Relaxed structures: Ni3AuSn6

Films of Ni3AuSn6 with (11-20) faces were cut to different thicknesses. Each has the bulk's composition, and bare surfaces. Indices refer to the conventional cell of the ordered crystal (R-3m). The in-plane lattice was held at the bulk's, and all atoms relaxed.

Ni3AuSn6 (R-3m), relaxed in PBEsol:
{"group": "R-3m", "cell": {"a": 4.254, "c": 37.438}, "sites": [["Au", "3b", 0, 0, 0.5], ["Ni", "3a", 0, 0, 0], ["Ni", "6c", 0, 0, 0.4298], ["Sn", "6c", 0, 0, 0.0734], ["Sn", "6c", 0, 0, 0.2057], ["Sn", "6c", 0, 0, 0.3591]]}

Ni3AuSn6 (R-3m), relaxed in r2SCAN+rVV10:
{"group": "R-3m", "cell": {"a": 4.253, "c": 37.434}, "sites": [["Au", "3b", 0, 0, 0.5], ["Ni", "3a", 0, 0, 0], ["Ni", "6c", 0, 0, 0.4296], ["Sn", "6c", 0, 0, 0.0734], ["Sn", "6c", 0, 0, 0.206], ["Sn", "6c", 0, 0, 0.359]]}

The (11-20) surface of Ni3AuSn6 (R-3m), 4.3 Å film, relaxed in r2SCAN:
20
Lattice="12.7737 -0.0018 0 -1.4288 7.2629 0 0 0 15.1267" pbc="T T F"
Sn 11.685 1.042 6.45
Sn 9.486 3.269 6.37
Sn 1.859 3.993 6.37
Sn -0.34 6.219 6.45
Sn 4.29 1.777 6.54
Ni -0.714 3.631 6.487
Sn 7.055 5.484 6.54
Ni 9.081 0.713 6.738
Ni 2.264 6.549 6.738
Au 6.387 -0.001 6.983
Au 5.672 3.631 8.143
Ni 2.978 2.917 8.388
Ni 8.367 4.344 8.388
Ni 0 0 8.639
Sn 7.769 1.853 8.587
Sn 3.576 5.408 8.587
Sn 0.374 2.588 8.677
Sn 10.971 4.673 8.677
Sn 2.573 0.361 8.756
Sn 8.772 6.9 8.756

The (11-20) surface of Ni3AuSn6 (R-3m), 4.3 Å film, relaxed in PBEsol:
20
Lattice="12.7187 -0.0009 0 -1.4221 7.2291 0 0 0 15.1267" pbc="T T F"
Sn 11.63 1.042 6.444
Sn 9.447 3.259 6.377
Sn 1.849 3.969 6.377
Sn -0.334 6.186 6.444
Sn 4.284 1.772 6.545
Ni -0.711 3.615 6.498
Sn 7.013 5.456 6.545
Ni 9.033 0.711 6.734
Ni 2.263 6.517 6.734
Au 6.359 0 6.979
Au 5.648 3.614 8.148
Ni 2.974 2.902 8.393
Ni 8.322 4.326 8.393
Ni 0 0 8.629
Sn 7.724 1.842 8.582
Sn 3.573 5.387 8.582
Sn 2.56 0.355 8.75
Sn 0.377 2.572 8.682
Sn 10.919 4.657 8.682
Sn 8.736 6.873 8.75

The (11-20) surface of Ni3AuSn6 (R-3m), 4.3 Å film, relaxed in r2SCAN+rVV10:
20
Lattice="12.7167 -0.0008 0 -1.4218 7.2277 0 0 0 15.1267" pbc="T T F"
Sn 9.432 3.261 6.368
Sn 1.863 3.966 6.368
Sn 11.63 1.034 6.453
Sn 4.269 1.78 6.54
Ni -0.711 3.614 6.485
Sn 7.026 5.447 6.54
Sn -0.335 6.193 6.453
Ni 9.036 0.707 6.723
Ni 2.259 6.52 6.723
Au 6.358 0 6.971
Au 5.647 3.613 8.156
Ni 2.97 2.906 8.404
Ni 8.325 4.321 8.404
Ni 0 0 8.642
Sn 7.737 1.833 8.587
Sn 3.558 5.394 8.587
Sn 0.376 2.579 8.673
Sn 10.919 4.648 8.673
Sn 2.574 0.352 8.758
Sn 8.721 6.875 8.758

The (11-20) surface of Ni3AuSn6 (R-3m), 6.4 Å film, relaxed in r2SCAN:
30
Lattice="12.7737 -0.0018 0 -1.4288 7.2629 0 0 0 17.2534" pbc="T T F"
Sn 11.615 1.059 6.287
Sn 9.442 3.208 6.326
Sn 1.903 4.053 6.326
Sn -0.271 6.202 6.287
Ni -0.714 3.631 6.626
Ni 9.01 0.622 6.673
Sn 4.394 1.95 6.685
Sn 6.951 5.311 6.685
Ni 2.334 6.639 6.673
Au 6.387 -0.001 6.865
Ni 0 0 8.627
Sn 2.516 0.375 8.627
Sn 7.783 1.761 8.627
Sn 0.444 2.563 8.627
Ni 3.007 2.96 8.627
Au 5.672 3.631 8.627
Ni 8.337 4.301 8.627
Sn 10.901 4.698 8.627
Sn 3.562 5.5 8.627
Sn 8.829 6.886 8.627
Au 6.387 -0.001 10.388
Ni 9.01 0.622 10.58
Sn 4.394 1.95 10.568
Ni -0.714 3.631 10.628
Sn 6.951 5.311 10.568
Ni 2.334 6.639 10.58
Sn 9.442 3.208 10.928
Sn 1.903 4.053 10.928
Sn 11.615 1.059 10.966
Sn -0.271 6.202 10.966

The (11-20) surface of Ni3AuSn6 (R-3m), 6.4 Å film, relaxed in PBEsol:
30
Lattice="12.7187 -0.0009 0 -1.4221 7.2291 0 0 0 17.2534" pbc="T T F"
Sn 11.564 1.049 6.283
Sn -0.268 6.179 6.283
Sn 9.405 3.187 6.373
Sn 1.891 4.041 6.373
Ni -0.711 3.615 6.62
Ni 8.964 0.621 6.671
Sn 4.393 1.941 6.703
Sn 6.904 5.287 6.703
Ni 2.332 6.607 6.671
Au 6.359 0 6.85
Ni 0 0 8.627
Sn 2.508 0.361 8.627
Sn 7.718 1.733 8.627
Sn 0.418 2.538 8.627
Ni 2.985 2.95 8.627
Au 5.648 3.614 8.627
Ni 8.312 4.278 8.627
Sn 10.879 4.69 8.627
Sn 3.578 5.495 8.627
Sn 8.789 6.867 8.627
Au 6.359 0 10.403
Ni 8.964 0.621 10.582
Sn 4.393 1.941 10.551
Ni -0.711 3.615 10.633
Sn 6.904 5.287 10.551
Ni 2.332 6.607 10.582
Sn 9.405 3.187 10.881
Sn 1.891 4.041 10.881
Sn 11.564 1.049 10.97
Sn -0.268 6.179 10.97

The (11-20) surface of Ni3AuSn6 (R-3m), 6.4 Å film, relaxed in r2SCAN+rVV10:
30
Lattice="12.7167 -0.0008 0 -1.4218 7.2277 0 0 0 17.2534" pbc="T T F"
Sn 11.567 1.05 6.294
Sn 9.391 3.2 6.324
Sn 1.904 4.026 6.324
Sn -0.272 6.177 6.294
Ni -0.711 3.614 6.624
Ni 8.97 0.618 6.671
Sn 4.375 1.95 6.678
Sn 6.92 5.277 6.678
Ni 2.324 6.609 6.671
Au 6.358 0 6.875
Ni 0 0 8.627
Sn 2.51 0.375 8.627
Sn 7.751 1.751 8.627
Sn 0.441 2.555 8.627
Ni 2.995 2.947 8.627
Au 5.647 3.613 8.627
Ni 8.299 4.28 8.627
Sn 10.854 4.672 8.627
Sn 3.544 5.476 8.627
Sn 8.785 6.852 8.627
Au 6.358 0 10.378
Ni 8.97 0.618 10.583
Sn 4.375 1.95 10.576
Ni -0.711 3.614 10.63
Sn 6.92 5.277 10.576
Ni 2.324 6.609 10.583
Sn 9.391 3.2 10.93
Sn 1.904 4.026 10.93
Sn 11.567 1.05 10.959
Sn -0.272 6.177 10.959

The (11-20) surface of Ni3AuSn6 (R-3m), 8.5 Å film, relaxed in r2SCAN:
40
Lattice="12.7737 -0.0018 0 -1.4288 7.2629 0 0 0 19.3801" pbc="T T F"
Sn 11.625 1.026 6.295
Sn 9.384 3.219 6.344
Sn 1.961 4.042 6.344
Sn -0.28 6.235 6.295
Ni -0.714 3.631 6.53
Sn 4.324 1.943 6.592
Sn 7.021 5.318 6.592
Ni 8.997 0.641 6.678
Ni 2.348 6.62 6.678
Au 6.387 -0.001 6.817
Sn 0.436 2.552 8.525
Au 5.672 3.631 8.53
Sn 10.909 4.709 8.525
Sn 2.583 0.391 8.627
Sn 7.683 1.69 8.64
Sn 3.662 5.571 8.64
Sn 8.762 6.87 8.627
Ni 0 0 8.704
Ni 3.057 2.961 8.685
Ni 8.287 4.3 8.685
Ni 9.002 0.669 10.695
Sn 4.377 1.939 10.74
Ni -0.714 3.631 10.676
Sn 6.968 5.322 10.74
Ni 2.343 6.592 10.695
Sn 9.476 3.238 10.753
Sn 1.869 4.023 10.753
Au 6.387 -0.001 10.85
Sn 11.623 1.078 10.855
Sn -0.279 6.183 10.855
Au 5.672 3.631 12.563
Ni 3.062 2.989 12.702
Ni 8.283 4.272 12.702
Sn 7.735 1.687 12.788
Sn 3.61 5.575 12.788
Ni 0 0 12.85
Sn 2.675 0.411 13.036
Sn 8.67 6.85 13.036
Sn 0.434 2.604 13.085
Sn 10.911 4.657 13.085

The (11-20) surface of Ni3AuSn6 (R-3m), 8.5 Å film, relaxed in PBEsol:
40
Lattice="12.7187 -0.0009 0 -1.4221 7.2291 0 0 0 19.3801" pbc="T T F"
Sn 11.569 1.021 6.31
Sn -0.273 6.207 6.31
Sn 9.341 3.19 6.369
Sn 1.955 4.038 6.369
Ni -0.711 3.615 6.539
Sn 4.334 1.944 6.61
Sn 6.962 5.284 6.61
Ni 8.947 0.631 6.694
Ni 2.349 6.597 6.694
Au 6.359 0 6.804
Sn 0.431 2.542 8.532
Au 5.648 3.614 8.55
Sn 10.865 4.687 8.532
Sn 2.575 0.399 8.636
Sn 8.722 6.829 8.636
Ni 0 0 8.704
Sn 7.623 1.657 8.662
Ni 3.044 2.966 8.677
Ni 8.252 4.262 8.677
Sn 3.674 5.571 8.662
Ni 8.964 0.648 10.703
Sn 4.385 1.957 10.718
Sn 9.433 3.214 10.744
Ni -0.711 3.615 10.676
Sn 1.864 4.014 10.744
Sn 6.912 5.271 10.718
Ni 2.333 6.58 10.703
Au 6.359 0 10.83
Sn 11.577 1.072 10.848
Sn -0.28 6.156 10.848
Au 5.648 3.614 12.576
Ni 3.06 2.983 12.686
Ni 8.236 4.246 12.686
Ni 0 0 12.841
Sn 7.673 1.669 12.77
Sn 3.623 5.559 12.77
Sn 2.666 0.423 13.011
Sn 8.63 6.805 13.011
Sn 0.438 2.592 13.07
Sn 10.858 4.636 13.07

The (11-20) surface of Ni3AuSn6 (R-3m), 8.5 Å film, relaxed in r2SCAN+rVV10:
40
Lattice="12.7167 -0.0008 0 -1.4218 7.2277 0 0 0 19.3801" pbc="T T F"
Sn 11.574 1.017 6.305
Sn -0.279 6.21 6.305
Sn 9.335 3.205 6.354
Sn 1.96 4.022 6.354
Ni -0.711 3.614 6.532
Sn 4.315 1.944 6.598
Sn 6.98 5.282 6.598
Ni 8.956 0.634 6.682
Ni 2.339 6.592 6.682
Au 6.358 0 6.823
Sn 0.433 2.543 8.53
Au 5.647 3.613 8.55
Sn 10.862 4.684 8.53
Sn 2.575 0.393 8.63
Sn 7.644 1.673 8.649
Sn 3.651 5.554 8.649
Sn 8.72 6.833 8.63
Ni 0 0 8.706
Ni 3.043 2.954 8.687
Ni 8.252 4.273 8.687
Ni 8.963 0.66 10.693
Sn 4.362 1.94 10.731
Ni -0.711 3.614 10.674
Sn 6.933 5.287 10.731
Ni 2.332 6.567 10.693
Au 6.358 0 10.83
Sn 9.431 3.22 10.75
Sn 1.864 4.007 10.75
Sn 11.573 1.07 10.85
Sn -0.278 6.157 10.85
Au 5.647 3.613 12.557
Ni 3.05 2.979 12.699
Ni 8.245 4.248 12.699
Ni 0 0 12.848
Sn 7.691 1.669 12.782
Sn 3.604 5.558 12.782
Sn 2.671 0.408 13.026
Sn 8.624 6.819 13.026
Sn 0.432 2.596 13.075
Sn 10.863 4.631 13.075
